Relaxed structures from a DFT study of an adlayer of NiCp on Ni-terminated δ-Ni2Si(100) (axes b < a < c)

They can include metastable forms and reference structures, such as a clean host or a free molecule. Learned potentials proposed many of the starting structures, and made any amorphous part.

A slab (C5H5Ni49Si24), relaxed in rev-vdW-DF2 with the first 32 atoms held:
83
Lattice="10.2355 0 0 -0.551 10.2207 0 0 0 25" pbc="T T F"
Ni 0.311 1.679 6
Ni 7.85 4.234 6
Ni 5.154 6.789 6
Ni 2.457 9.344 6
Ni 4.737 0.949 6.646
Ni 2.041 3.504 6.646
Ni 9.58 6.059 6.646
Ni 6.883 8.614 6.646
Si 9.008 0.055 6.872
Si 6.311 2.61 6.872
Si 3.615 5.165 6.872
Si 0.918 7.72 6.872
Si 2.542 1.332 7.232
Si -0.155 3.887 7.232
Si 7.384 6.443 7.232
Si 4.687 8.998 7.232
Ni 8.507 2.226 7.459
Ni 5.81 4.782 7.459
Ni 3.114 7.337 7.459
Ni 0.417 9.892 7.459
Ni 6.777 0.401 8.104
Ni 4.081 2.956 8.104
Ni 1.384 5.511 8.104
Ni 8.923 8.067 8.104
Ni 0.762 2.154 8.508
Ni 8.3 4.709 8.508
Ni 5.604 7.264 8.508
Ni 2.907 9.819 8.508
Ni 9.268 0.329 9.154
Ni 6.571 2.884 9.154
Ni 3.874 5.439 9.154
Ni 1.178 7.994 9.154
Si 9.833 6.326 9.211
Si 4.997 1.223 9.354
Si 2.315 3.769 9.357
Si 7.133 8.903 9.358
Si 8.722 2.457 9.805
Si 6.029 5.009 9.805
Si 3.343 7.567 9.789
Si 0.634 10.134 9.789
Ni 2.773 1.57 9.933
Ni 0.087 4.126 9.87
Ni 7.609 6.697 9.87
Ni 4.912 9.241 9.933
Ni 7.189 0.835 10.548
Ni 4.492 3.391 10.548
Ni 1.837 5.909 10.572
Ni 9.296 8.54 10.572
Ni 0.336 1.724 11.045
Ni 5.198 6.816 11.045
Ni 7.871 4.256 11.097
Ni 2.475 9.363 11.055
Ni 9.592 6.072 11.37
Ni 4.702 0.911 11.578
Ni 2.005 3.486 11.599
Ni 6.867 8.577 11.599
Si -0.183 3.844 12.147
Si 7.342 6.412 12.148
Si 0.896 7.697 12.062
Ni 3.107 7.281 12.235
Ni 0.362 9.883 12.235
Si 2.516 1.306 12.261
Ni 8.462 2.16 12.269
Si 6.219 2.512 12.291
Ni 5.747 4.734 12.269
Si 4.663 8.971 12.261
Si 3.487 5.063 12.376
Si 8.362 10.142 12.376
Ni 6.713 0.347 12.922
Ni 4.03 2.889 12.922
Ni 1.21 5.54 12.957
Ni 8.961 7.894 12.957
Ni 8.764 5.198 13.52
C 0.11 5.805 14.957
H 1.19 6.03 14.991
C 9.285 6.808 14.957
H 9.451 7.899 14.991
C 9.746 4.556 15.334
C 8.071 6.14 15.336
H 0.043 3.613 15.44
H 7.101 6.62 15.443
C 8.353 4.761 15.554
H 7.633 3.999 15.843

A slab (C5H5Ni49Si24), relaxed in rev-vdW-DF2 with the first 32 atoms held:
83
Lattice="10.2355 0 0 -0.551 10.2207 0 0 0 25" pbc="T T F"
Ni 0.311 1.679 6
Ni 7.85 4.234 6
Ni 5.154 6.789 6
Ni 2.457 9.344 6
Ni 4.737 0.949 6.646
Ni 2.041 3.504 6.646
Ni 9.58 6.059 6.646
Ni 6.883 8.614 6.646
Si 9.008 0.055 6.872
Si 6.311 2.61 6.872
Si 3.615 5.165 6.872
Si 0.918 7.72 6.872
Si 2.542 1.332 7.232
Si -0.155 3.887 7.232
Si 7.384 6.443 7.232
Si 4.687 8.998 7.232
Ni 8.507 2.226 7.459
Ni 5.81 4.782 7.459
Ni 3.114 7.337 7.459
Ni 0.417 9.892 7.459
Ni 6.777 0.401 8.104
Ni 4.081 2.956 8.104
Ni 1.384 5.511 8.104
Ni 8.923 8.067 8.104
Ni 0.762 2.154 8.508
Ni 8.3 4.709 8.508
Ni 5.604 7.264 8.508
Ni 2.907 9.819 8.508
Ni 9.268 0.329 9.154
Ni 6.571 2.884 9.154
Ni 3.874 5.439 9.154
Ni 1.178 7.994 9.154
Si 9.833 6.326 9.266
Si 5.005 1.232 9.379
Si 2.31 3.77 9.36
Si 7.135 8.898 9.357
Si 8.73 2.448 9.792
Si 6.019 5.016 9.795
Si 3.346 7.578 9.788
Si 0.644 10.134 9.786
Ni 2.784 1.578 9.941
Ni 0.089 4.125 9.902
Ni 7.607 6.698 9.896
Ni 4.92 9.255 9.938
Ni 7.212 0.822 10.552
Ni 4.479 3.412 10.554
Ni 1.825 5.92 10.562
Ni 9.309 8.523 10.588
Ni 0.359 1.738 11.037
Ni 7.856 4.239 10.967
Ni 5.21 6.843 11.047
Ni 2.523 9.413 11.047
Ni 9.555 6.028 11.447
Ni 4.761 0.976 11.619
Ni 2.019 3.511 11.611
Ni 6.885 8.594 11.606
Si 0.882 7.683 12.015
Ni 8.482 2.185 12.244
Si -0.159 3.852 12.22
Ni 5.775 4.763 12.249
Si 7.372 6.442 12.216
Ni 3.109 7.328 12.219
Ni 0.414 9.896 12.215
Si 2.549 1.343 12.272
Si 3.522 5.109 12.323
Si 4.692 9.005 12.27
Si 8.405 10.178 12.313
Si 6.287 2.589 12.514
Ni 6.763 0.375 12.934
Ni 4.053 2.945 12.939
Ni 1.241 5.569 12.97
Ni 8.988 7.957 13.003
Ni 8.229 4.642 13.328
C 0.362 5.967 14.788
C -0.229 7.315 14.827
C 9.476 5.041 15.028
C 8.605 7.208 14.974
H 0.359 8.211 15.028
C 8.27 5.777 15.105
H 1.304 5.797 15.33
H 7.943 8.006 15.313
H 9.621 4.02 15.387
H 7.338 5.423 15.551

A slab (C5H5Ni49Si24), relaxed in rev-vdW-DF2 with the first 32 atoms held:
83
Lattice="10.2355 0 0 -0.551 10.2207 0 0 0 25" pbc="T T F"
Ni 0.311 1.679 6
Ni 7.85 4.234 6
Ni 5.154 6.789 6
Ni 2.457 9.344 6
Ni 4.737 0.949 6.646
Ni 2.041 3.504 6.646
Ni 9.58 6.059 6.646
Ni 6.883 8.614 6.646
Si 9.008 0.055 6.872
Si 6.311 2.61 6.872
Si 3.615 5.165 6.872
Si 0.918 7.72 6.872
Si 2.542 1.332 7.232
Si -0.155 3.887 7.232
Si 7.384 6.443 7.232
Si 4.687 8.998 7.232
Ni 8.507 2.226 7.459
Ni 5.81 4.782 7.459
Ni 3.114 7.337 7.459
Ni 0.417 9.892 7.459
Ni 6.777 0.401 8.104
Ni 4.081 2.956 8.104
Ni 1.384 5.511 8.104
Ni 8.923 8.067 8.104
Ni 0.762 2.154 8.508
Ni 8.3 4.709 8.508
Ni 5.604 7.264 8.508
Ni 2.907 9.819 8.508
Ni 9.268 0.329 9.154
Ni 6.571 2.884 9.154
Ni 3.874 5.439 9.154
Ni 1.178 7.994 9.154
Si 2.294 3.771 9.209
Si 5.012 1.214 9.358
Si 9.83 6.347 9.358
Si 7.143 8.889 9.354
Si 8.726 2.454 9.805
Si 6.041 5.012 9.789
Si 3.331 7.579 9.789
Si 0.632 10.123 9.805
Ni 2.784 1.571 9.871
Ni 0.07 4.142 9.871
Ni 7.609 6.686 9.933
Ni 4.919 9.236 9.933
Ni 7.189 0.836 10.548
Ni 9.335 8.501 10.548
Ni 4.535 3.354 10.572
Ni 1.757 5.986 10.572
Ni 7.896 4.262 11.045
Ni 2.483 9.392 11.045
Ni 0.333 1.702 11.098
Ni 5.173 6.81 11.053
Ni 2.054 3.518 11.367
Ni 4.701 0.932 11.6
Ni 9.565 6.022 11.6
Ni 6.849 8.578 11.578
Si 2.513 1.291 12.149
Si -0.194 3.857 12.15
Si 3.594 5.144 12.055
Ni 5.805 4.727 12.234
Ni 3.06 7.329 12.234
Ni 8.443 2.18 12.267
Si 7.361 6.417 12.261
Si 4.663 8.973 12.261
Ni 0.374 9.826 12.267
Si 8.366 10.179 12.29
Si 6.184 2.509 12.375
Si 0.824 7.587 12.375
Ni 6.728 0.335 12.922
Ni 8.86 8.014 12.922
Ni 3.906 2.99 12.958
Ni 1.427 5.339 12.958
Ni 1.235 2.653 13.523
C 2.83 3.275 14.953
H 3.91 3.501 14.992
C 1.771 4.279 14.953
H 1.938 5.369 14.992
C 2.23 2.027 15.336
C 0.557 3.612 15.336
H 2.763 1.085 15.445
H 9.823 4.094 15.446
C 0.838 2.234 15.559
H 0.119 1.474 15.854

A slab (C5H5Ni49Si24), relaxed in rev-vdW-DF2 with the first 32 atoms held:
83
Lattice="10.2355 0 0 -0.551 10.2207 0 0 0 25" pbc="T T F"
Ni 0.311 1.679 6
Ni 7.85 4.234 6
Ni 5.154 6.789 6
Ni 2.457 9.344 6
Ni 4.737 0.949 6.646
Ni 2.041 3.504 6.646
Ni 9.58 6.059 6.646
Ni 6.883 8.614 6.646
Si 9.008 0.055 6.872
Si 6.311 2.61 6.872
Si 3.615 5.165 6.872
Si 0.918 7.72 6.872
Si 2.542 1.332 7.232
Si -0.155 3.887 7.232
Si 7.384 6.443 7.232
Si 4.687 8.998 7.232
Ni 8.507 2.226 7.459
Ni 5.81 4.782 7.459
Ni 3.114 7.337 7.459
Ni 0.417 9.892 7.459
Ni 6.777 0.401 8.104
Ni 4.081 2.956 8.104
Ni 1.384 5.511 8.104
Ni 8.923 8.067 8.104
Ni 0.762 2.154 8.508
Ni 8.3 4.709 8.508
Ni 5.604 7.264 8.508
Ni 2.907 9.819 8.508
Ni 9.268 0.329 9.154
Ni 6.571 2.884 9.154
Ni 3.874 5.439 9.154
Ni 1.178 7.994 9.154
Si 9.824 6.317 9.168
Si 2.317 3.765 9.35
Si 7.129 8.904 9.349
Si 4.999 1.225 9.366
Si 8.725 2.463 9.802
Si 6.035 5.012 9.802
Si 3.35 7.571 9.784
Si 0.638 10.14 9.784
Ni 2.776 1.575 9.944
Ni 0.094 4.128 9.878
Ni 7.61 6.704 9.878
Ni 4.917 9.245 9.943
Ni 7.193 0.845 10.55
Ni 4.501 3.395 10.551
Ni 1.86 5.897 10.584
Ni 9.283 8.563 10.584
Ni 0.339 1.722 11.056
Ni 7.902 4.289 11.057
Ni 5.195 6.819 11.056
Ni 2.485 9.374 11.054
Ni 9.621 6.103 11.331
Ni 4.714 0.924 11.597
Ni 2.014 3.51 11.601
Ni 6.89 8.588 11.601
Si 0.904 7.705 11.902
Si -0.152 3.845 12.171
Si 7.341 6.444 12.171
Si 2.519 1.324 12.275
Ni 8.46 2.197 12.263
Si 6.228 2.522 12.345
Ni 5.783 4.734 12.263
Si 3.526 5.082 12.312
Ni 3.108 7.3 12.251
Si 4.68 8.974 12.275
Ni 0.38 9.885 12.25
Si 8.378 10.183 12.311
Ni 6.736 0.352 12.924
Ni 4.034 2.913 12.924
Ni 1.224 5.607 13.023
Ni 9.028 7.914 13.023
Ni 8.737 5.172 13.399
C 1.183 6.924 14.759
C 0.117 7.944 14.758
H 2.231 7.17 14.933
H 0.317 9.002 14.928
C 0.584 5.666 15.041
C 9.123 7.291 15.041
C 9.375 5.856 15.15
H 1.103 4.778 15.403
H 8.212 7.771 15.402
H 8.746 5.199 15.767

A slab (C5H5Ni49Si24), relaxed in rev-vdW-DF2 with the first 32 atoms held:
83
Lattice="10.2355 0 0 -0.551 10.2207 0 0 0 25" pbc="T T F"
Ni 0.311 1.679 6
Ni 7.85 4.234 6
Ni 5.154 6.789 6
Ni 2.457 9.344 6
Ni 4.737 0.949 6.646
Ni 2.041 3.504 6.646
Ni 9.58 6.059 6.646
Ni 6.883 8.614 6.646
Si 9.008 0.055 6.872
Si 6.311 2.61 6.872
Si 3.615 5.165 6.872
Si 0.918 7.72 6.872
Si 2.542 1.332 7.232
Si -0.155 3.887 7.232
Si 7.384 6.443 7.232
Si 4.687 8.998 7.232
Ni 8.507 2.226 7.459
Ni 5.81 4.782 7.459
Ni 3.114 7.337 7.459
Ni 0.417 9.892 7.459
Ni 6.777 0.401 8.104
Ni 4.081 2.956 8.104
Ni 1.384 5.511 8.104
Ni 8.923 8.067 8.104
Ni 0.762 2.154 8.508
Ni 8.3 4.709 8.508
Ni 5.604 7.264 8.508
Ni 2.907 9.819 8.508
Ni 9.268 0.329 9.154
Ni 6.571 2.884 9.154
Ni 3.874 5.439 9.154
Ni 1.178 7.994 9.154
Si 5.001 1.209 9.348
Si 2.283 3.759 9.28
Si 9.825 6.338 9.341
Si 7.142 8.89 9.365
Si 8.731 2.473 9.796
Si 6.057 5.03 9.772
Si 3.346 7.591 9.777
Si 0.651 10.132 9.794
Ni 2.781 1.57 9.928
Ni 0.068 4.14 9.919
Ni 7.626 6.697 9.952
Ni 4.925 9.253 9.953
Ni 7.204 0.847 10.541
Ni 4.566 3.363 10.524
Ni 1.758 6.005 10.545
Ni 9.345 8.521 10.539
Ni 5.214 6.844 11.01
Ni 0.329 1.702 11.055
Ni 7.843 4.287 11.07
Ni 2.51 9.345 11.069
Ni 1.986 3.462 11.499
Ni 4.705 0.965 11.6
Ni 9.586 6.026 11.592
Ni 6.869 8.603 11.603
Si 3.572 5.113 11.7
Ni 8.471 2.212 12.233
Si 0.877 7.646 12.232
Ni 0.403 9.863 12.231
Si 2.526 1.326 12.264
Si 6.232 2.573 12.277
Si -0.172 3.876 12.253
Ni 5.765 4.807 12.339
Si 7.386 6.433 12.291
Ni 3.143 7.296 12.309
Si 4.677 9.008 12.287
Si 8.399 10.217 12.303
Ni 6.744 0.391 12.907
Ni 3.999 3.022 12.899
Ni 8.911 8.033 12.898
Ni 1.422 5.444 12.954
Ni 3.803 5.374 13.868
H 1.068 5.358 15.115
C 2.165 5.382 15.185
H 2.621 7.586 15.336
H 2.7 3.197 15.404
C 3.018 4.237 15.429
C 2.973 6.56 15.412
C 4.319 4.719 15.789
C 4.284 6.148 15.782
H 5.178 4.1 16.03
H 5.122 6.808 15.994

A slab (C10H10Ni50Si24), relaxed in rev-vdW-DF2 with the first 32 atoms held:
94
Lattice="10.2355 0 0 -0.551 10.2207 0 0 0 25" pbc="T T F"
Ni 0.311 1.679 6
Ni 7.85 4.234 6
Ni 5.154 6.789 6
Ni 2.457 9.344 6
Ni 4.737 0.949 6.646
Ni 2.041 3.504 6.646
Ni 9.58 6.059 6.646
Ni 6.883 8.614 6.646
Si 9.008 0.055 6.872
Si 6.311 2.61 6.872
Si 3.615 5.165 6.872
Si 0.918 7.72 6.872
Si 2.542 1.332 7.232
Si -0.155 3.887 7.232
Si 7.384 6.443 7.232
Si 4.687 8.998 7.232
Ni 8.507 2.226 7.459
Ni 5.81 4.782 7.459
Ni 3.114 7.337 7.459
Ni 0.417 9.892 7.459
Ni 6.777 0.401 8.104
Ni 4.081 2.956 8.104
Ni 1.384 5.511 8.104
Ni 8.923 8.067 8.104
Ni 0.762 2.154 8.508
Ni 8.3 4.709 8.508
Ni 5.604 7.264 8.508
Ni 2.907 9.819 8.508
Ni 9.268 0.329 9.154
Ni 6.571 2.884 9.154
Ni 3.874 5.439 9.154
Ni 1.178 7.994 9.154
Si 5.005 1.214 9.343
Si 2.29 3.771 9.286
Si 9.85 6.334 9.378
Si 7.146 8.908 9.359
Si 8.72 2.465 9.784
Si 6.043 5.018 9.784
Si 3.344 7.578 9.784
Si 0.63 10.117 9.808
Ni 2.778 1.566 9.895
Ni 0.071 4.134 9.94
Ni 7.63 6.707 9.868
Ni 4.929 9.244 9.937
Ni 7.193 0.876 10.565
Ni 4.522 3.365 10.58
Ni 1.773 5.967 10.585
Ni 9.353 8.478 10.562
Ni 0.27 1.684 10.997
Ni 7.923 4.28 11.012
Ni 5.238 6.851 11.034
Ni 2.482 9.361 11.057
Ni 1.999 3.463 11.472
Ni 4.702 0.905 11.578
Ni 9.614 6.032 11.634
Ni 6.92 8.692 11.604
Si 3.612 5.096 12.001
Si 7.361 6.528 12.116
Si 2.544 1.29 12.201
Si 6.192 2.507 12.234
Ni 5.847 4.746 12.225
Ni 3.132 7.298 12.229
Ni 8.446 2.251 12.338
Si -0.193 3.886 12.312
Si 0.901 7.637 12.321
Si 4.697 8.984 12.273
Ni 0.382 9.849 12.256
Si 8.983 0.066 12.56
Ni 6.733 0.388 12.947
Ni 8.92 8.041 12.946
Ni 3.999 2.966 12.973
Ni 1.505 5.344 13.012
Ni 0.737 2.026 13.348
Ni 8.181 4.96 13.549
C 3.384 3.917 14.788
C 1.992 4.393 14.789
H 5.84 6.351 14.751
C 3.408 2.504 14.926
C 1.179 3.186 15.043
H 4.206 4.595 15.007
C 6.739 5.785 14.99
C 2.014 2.05 15.083
H 6.03 3.649 15.062
C 6.835 4.37 15.155
C 8.038 6.339 15.228
H 8.287 7.403 15.246
H 4.258 1.91 15.264
H 1.788 5.302 15.376
H 1.748 1.082 15.511
H 0.184 3.219 15.471
C 8.177 4.048 15.5
C 8.926 5.262 15.533
H 8.527 3.043 15.717
H -0.265 5.375 15.8

A slab (C10H10Ni50Si24), relaxed in rev-vdW-DF2 with the first 32 atoms held:
94
Lattice="10.2355 0 0 -0.551 10.2207 0 0 0 25" pbc="T T F"
Ni 0.311 1.679 6
Ni 7.85 4.234 6
Ni 5.154 6.789 6
Ni 2.457 9.344 6
Ni 4.737 0.949 6.646
Ni 2.041 3.504 6.646
Ni 9.58 6.059 6.646
Ni 6.883 8.614 6.646
Si 9.008 0.055 6.872
Si 6.311 2.61 6.872
Si 3.615 5.165 6.872
Si 0.918 7.72 6.872
Si 2.542 1.332 7.232
Si -0.155 3.887 7.232
Si 7.384 6.443 7.232
Si 4.687 8.998 7.232
Ni 8.507 2.226 7.459
Ni 5.81 4.782 7.459
Ni 3.114 7.337 7.459
Ni 0.417 9.892 7.459
Ni 6.777 0.401 8.104
Ni 4.081 2.956 8.104
Ni 1.384 5.511 8.104
Ni 8.923 8.067 8.104
Ni 0.762 2.154 8.508
Ni 8.3 4.709 8.508
Ni 5.604 7.264 8.508
Ni 2.907 9.819 8.508
Ni 9.268 0.329 9.154
Ni 6.571 2.884 9.154
Ni 3.874 5.439 9.154
Ni 1.178 7.994 9.154
Si 4.993 1.22 9.271
Si 9.835 6.33 9.271
Si 2.304 3.782 9.361
Si 7.146 8.892 9.361
Si 8.74 2.451 9.79
Si 6.021 5.024 9.79
Si 3.346 7.561 9.79
Si 0.628 10.135 9.79
Ni 2.771 1.59 9.901
Ni 0.09 4.133 9.902
Ni 7.614 6.7 9.901
Ni 4.932 9.244 9.902
Ni 7.226 0.808 10.583
Ni 4.462 3.428 10.614
Ni 1.833 5.918 10.583
Ni 9.304 8.539 10.613
Ni 7.875 4.256 10.98
Ni 2.481 9.366 10.979
Ni 0.37 1.744 11.051
Ni 5.212 6.854 11.051
Ni 4.737 0.948 11.454
Ni 9.579 6.058 11.454
Ni 2.056 3.529 11.629
Ni 6.898 8.639 11.629
Si 6.281 2.586 12.085
Si 0.888 7.696 12.085
Si 2.538 1.374 12.216
Si -0.124 3.859 12.214
Si 7.38 6.484 12.216
Si 4.719 8.969 12.214
Ni 8.495 2.215 12.266
Ni 5.813 4.788 12.27
Ni 3.102 7.325 12.266
Ni 0.42 9.898 12.27
Si 3.551 5.097 12.367
Si 8.393 10.207 12.366
Ni 6.648 0.466 13.001
Ni 4.146 2.867 13.039
Ni 1.254 5.577 13.002
Ni 8.988 7.978 13.038
Ni 8.32 4.733 13.333
Ni 2.927 9.843 13.333
C 5.802 0.901 14.83
C 0.408 6.015 14.83
C 5.192 2.243 14.867
C -0.204 7.355 14.867
C 3.792 2.12 15.015
C 8.632 7.231 15.014
C 3.473 0.685 15.136
H 5.769 3.147 15.061
C 9.532 5.076 15.061
C 8.315 5.796 15.136
H 0.372 8.26 15.061
C 4.139 10.184 15.059
H 6.744 0.746 15.375
H 3.121 2.91 15.353
H 9.685 4.051 15.403
H 1.35 5.861 15.376
H 7.959 8.021 15.352
H 4.291 9.159 15.402
H 2.545 0.318 15.578
H 7.386 5.428 15.579

A slab (C10H10Ni50Si24), relaxed in rev-vdW-DF2 with the first 32 atoms held:
94
Lattice="10.2355 0 0 -0.551 10.2207 0 0 0 25" pbc="T T F"
Ni 0.311 1.679 6
Ni 7.85 4.234 6
Ni 5.154 6.789 6
Ni 2.457 9.344 6
Ni 4.737 0.949 6.646
Ni 2.041 3.504 6.646
Ni 9.58 6.059 6.646
Ni 6.883 8.614 6.646
Si 9.008 0.055 6.872
Si 6.311 2.61 6.872
Si 3.615 5.165 6.872
Si 0.918 7.72 6.872
Si 2.542 1.332 7.232
Si -0.155 3.887 7.232
Si 7.384 6.443 7.232
Si 4.687 8.998 7.232
Ni 8.507 2.226 7.459
Ni 5.81 4.782 7.459
Ni 3.114 7.337 7.459
Ni 0.417 9.892 7.459
Ni 6.777 0.401 8.104
Ni 4.081 2.956 8.104
Ni 1.384 5.511 8.104
Ni 8.923 8.067 8.104
Ni 0.762 2.154 8.508
Ni 8.3 4.709 8.508
Ni 5.604 7.264 8.508
Ni 2.907 9.819 8.508
Ni 9.268 0.329 9.154
Ni 6.571 2.884 9.154
Ni 3.874 5.439 9.154
Ni 1.178 7.994 9.154
Si 4.993 1.22 9.27
Si 9.836 6.329 9.27
Si 2.304 3.781 9.363
Si 7.146 8.892 9.357
Si 8.739 2.451 9.786
Si 6.022 5.027 9.793
Si 3.347 7.562 9.793
Si 0.629 10.136 9.786
Ni 2.774 1.591 9.906
Ni 0.091 4.133 9.906
Ni 7.615 6.7 9.897
Ni 4.932 9.242 9.897
Ni 7.225 0.808 10.609
Ni 4.464 3.431 10.586
Ni 1.838 5.919 10.585
Ni 9.305 8.536 10.61
Ni 0.374 1.745 11.041
Ni 7.874 4.259 10.98
Ni 2.481 9.369 10.98
Ni 5.21 6.849 11.064
Ni 4.735 0.95 11.453
Ni 9.581 6.056 11.453
Ni 2.068 3.533 11.633
Ni 6.898 8.63 11.622
Si 6.285 2.582 12.08
Si 0.892 7.692 12.079
Si 2.515 1.371 12.219
Si -0.114 3.863 12.218
Si 7.377 6.478 12.211
Si 4.723 8.992 12.211
Ni 8.508 2.223 12.259
Ni 5.81 4.774 12.279
Ni 3.107 7.336 12.279
Ni 0.413 9.892 12.259
Si 8.392 10.207 12.347
Si 3.556 5.102 12.38
Ni 6.681 0.462 13.032
Ni 4.151 2.837 13.005
Ni 1.261 5.575 13.005
Ni 8.99 7.973 13.032
Ni 8.325 4.736 13.334
Ni 2.932 9.844 13.334
C 4.637 2.009 14.831
C 0.411 6.013 14.832
C 6.01 1.478 14.863
C -0.191 7.356 14.864
C 5.967 0.072 15.006
C 8.643 7.241 15.007
C 3.765 0.845 15.063
H 6.882 2.104 15.053
C 9.528 5.081 15.063
C 8.316 5.809 15.136
H 0.39 8.26 15.052
C 4.003 9.892 15.135
H 7.978 8.037 15.348
H 6.246 9.67 15.346
H 2.735 0.94 15.411
H 4.428 2.942 15.373
H 9.677 4.058 15.412
H 1.354 5.852 15.373
H 7.381 5.447 15.569
H 3.69 8.94 15.569

A slab (C15H15Ni51Si24), relaxed in rev-vdW-DF2 with the first 32 atoms held:
105
Lattice="10.2355 0 0 -0.551 10.2207 0 0 0 25" pbc="T T F"
Ni 0.311 1.679 6
Ni 7.85 4.234 6
Ni 5.154 6.789 6
Ni 2.457 9.344 6
Ni 4.737 0.949 6.646
Ni 2.041 3.504 6.646
Ni 9.58 6.059 6.646
Ni 6.883 8.614 6.646
Si 9.008 0.055 6.872
Si 6.311 2.61 6.872
Si 3.615 5.165 6.872
Si 0.918 7.72 6.872
Si 2.542 1.332 7.232
Si -0.155 3.887 7.232
Si 7.384 6.443 7.232
Si 4.687 8.998 7.232
Ni 8.507 2.226 7.459
Ni 5.81 4.782 7.459
Ni 3.114 7.337 7.459
Ni 0.417 9.892 7.459
Ni 6.777 0.401 8.104
Ni 4.081 2.956 8.104
Ni 1.384 5.511 8.104
Ni 8.923 8.067 8.104
Ni 0.762 2.154 8.508
Ni 8.3 4.709 8.508
Ni 5.604 7.264 8.508
Ni 2.907 9.819 8.508
Ni 9.268 0.329 9.154
Ni 6.571 2.884 9.154
Ni 3.874 5.439 9.154
Ni 1.178 7.994 9.154
Si 5 1.226 9.322
Si 2.294 3.774 9.269
Si 9.82 6.323 9.31
Si 7.145 8.883 9.348
Si 8.725 2.456 9.804
Si 6.05 5.017 9.781
Si 3.349 7.595 9.755
Si 0.658 10.139 9.771
Ni 2.786 1.594 9.895
Ni 0.07 4.129 9.909
Ni 4.942 9.265 9.906
Ni 7.619 6.682 9.965
Ni 7.187 0.852 10.634
Ni 4.529 3.389 10.594
Ni 1.814 5.953 10.553
Ni 9.332 8.543 10.568
Ni 0.337 1.656 11.027
Ni 5.149 6.826 10.96
Ni 2.528 9.412 11.035
Ni 7.89 4.261 11.079
Ni 2.039 3.536 11.471
Ni 4.751 0.986 11.565
Ni 9.586 6.033 11.56
Ni 6.902 8.598 11.588
Si 0.904 7.695 11.819
Si 3.588 5.156 12.097
Si 2.579 1.341 12.196
Si 6.272 2.575 12.25
Si -0.173 3.905 12.226
Si 4.674 9.035 12.196
Si 8.407 10.21 12.244
Ni 8.515 2.192 12.313
Ni 5.806 4.81 12.267
Si 7.415 6.441 12.33
Ni 3.096 7.355 12.339
Ni 0.443 9.894 12.371
Ni 4.034 2.997 13.001
Ni 1.456 5.453 13.014
Ni 8.978 8.028 12.982
Ni 6.73 0.344 13.076
Ni 5.479 7.255 13.348
Ni 0.84 2.22 13.377
Ni 1.08 7.898 14
H 3.844 10.125 14.464
C 4.838 9.728 14.674
C 3.492 3.985 14.783
C 2.135 4.563 14.768
H 8.421 8.032 14.946
H 0.223 0.063 15.004
C 3.397 2.586 14.98
H 4.377 4.587 14.997
C 1.971 2.249 15.149
C 1.223 3.446 15.057
C 9.512 8.079 15.108
C 5.048 8.316 15.061
C 6.485 0.271 15.19
H 6.499 1.356 15.313
H 2.009 5.489 15.325
H 4.18 7.673 15.263
C 0.04 9.295 15.264
H 4.201 1.948 15.352
H 0.213 3.587 15.447
C 0.089 7.01 15.63
H 1.638 1.355 15.672
H -0.218 5.969 15.695
C 6.237 8.305 15.862
C 1.295 8.971 15.856
C 6.774 9.588 15.918
C 1.319 7.568 16.096
H 2.098 9.663 16.098
H 6.651 7.42 16.347
H 7.687 9.875 16.437
H 2.129 7.032 16.586

A slab (C15H15Ni51Si24), relaxed in rev-vdW-DF2 with the first 32 atoms held:
105
Lattice="10.2355 0 0 -0.551 10.2207 0 0 0 25" pbc="T T F"
Ni 0.311 1.679 6
Ni 7.85 4.234 6
Ni 5.154 6.789 6
Ni 2.457 9.344 6
Ni 4.737 0.949 6.646
Ni 2.041 3.504 6.646
Ni 9.58 6.059 6.646
Ni 6.883 8.614 6.646
Si 9.008 0.055 6.872
Si 6.311 2.61 6.872
Si 3.615 5.165 6.872
Si 0.918 7.72 6.872
Si 2.542 1.332 7.232
Si -0.155 3.887 7.232
Si 7.384 6.443 7.232
Si 4.687 8.998 7.232
Ni 8.507 2.226 7.459
Ni 5.81 4.782 7.459
Ni 3.114 7.337 7.459
Ni 0.417 9.892 7.459
Ni 6.777 0.401 8.104
Ni 4.081 2.956 8.104
Ni 1.384 5.511 8.104
Ni 8.923 8.067 8.104
Ni 0.762 2.154 8.508
Ni 8.3 4.709 8.508
Ni 5.604 7.264 8.508
Ni 2.907 9.819 8.508
Ni 9.268 0.329 9.154
Ni 6.571 2.884 9.154
Ni 3.874 5.439 9.154
Ni 1.178 7.994 9.154
Si 4.994 1.22 9.326
Si 2.294 3.772 9.299
Si 9.857 6.325 9.343
Si 7.127 8.888 9.261
Si 8.739 2.479 9.763
Si 6.058 5.017 9.783
Ni 7.647 6.702 9.844
Si 3.335 7.59 9.794
Si 0.651 10.134 9.767
Ni 2.782 1.57 9.912
Ni 0.078 4.137 9.945
Ni 4.911 9.253 9.908
Ni 7.198 0.884 10.576
Ni 4.521 3.372 10.575
Ni 1.787 5.963 10.575
Ni 9.392 8.51 10.598
Ni 0.295 1.669 11.008
Ni 5.194 6.806 11.045
Ni 7.938 4.233 11.069
Ni 2.399 9.371 11.11
Ni 2.012 3.469 11.496
Ni 6.841 8.617 11.48
Ni 4.725 0.901 11.568
Ni 9.642 6.079 11.593
Si 3.618 5.095 12.016
Si 8.392 10.216 11.953
Si 7.354 6.484 12.068
Si 2.567 1.294 12.223
Si 6.246 2.502 12.174
Ni 5.859 4.73 12.248
Si 4.67 8.98 12.236
Si -0.186 3.929 12.299
Ni 3.11 7.301 12.254
Si 0.887 7.704 12.296
Ni 8.517 2.229 12.421
Ni 0.345 9.923 12.482
Ni 6.772 0.343 12.993
Ni 4.065 2.956 12.97
Ni 1.522 5.387 13.012
Ni 8.855 8.051 12.969
Ni 0.799 2.133 13.396
Ni 8.338 5.136 13.6
Ni 9.106 0.448 14.137
H 6.19 6.833 14.644
C 3.588 3.99 14.748
C 2.224 4.561 14.766
H 8.718 7.957 14.81
H 5.979 0.585 14.934
C 3.515 2.583 14.94
H 4.462 4.609 14.945
C 8.439 6.884 14.893
C 7.108 6.334 14.953
C 7.063 0.542 15.126
C 2.099 2.23 15.127
H 7.664 2.694 15.106
C 1.343 3.418 15.053
H 4.329 1.955 15.306
C 7.915 1.68 15.383
H 0.326 3.541 15.404
H 2.103 5.477 15.364
C 9.332 5.896 15.417
C 7.2 5.029 15.5
H 0.164 6.037 15.549
H 1.772 1.287 15.567
H 6.367 4.362 15.705
H 6.802 8.617 15.658
C 7.199 9.625 15.652
C 8.566 4.777 15.816
C 9.08 1.238 16.075
C 8.437 10.04 16.21
H 8.931 3.905 16.346
H 9.888 1.852 16.46
H 9.164 9.395 16.701
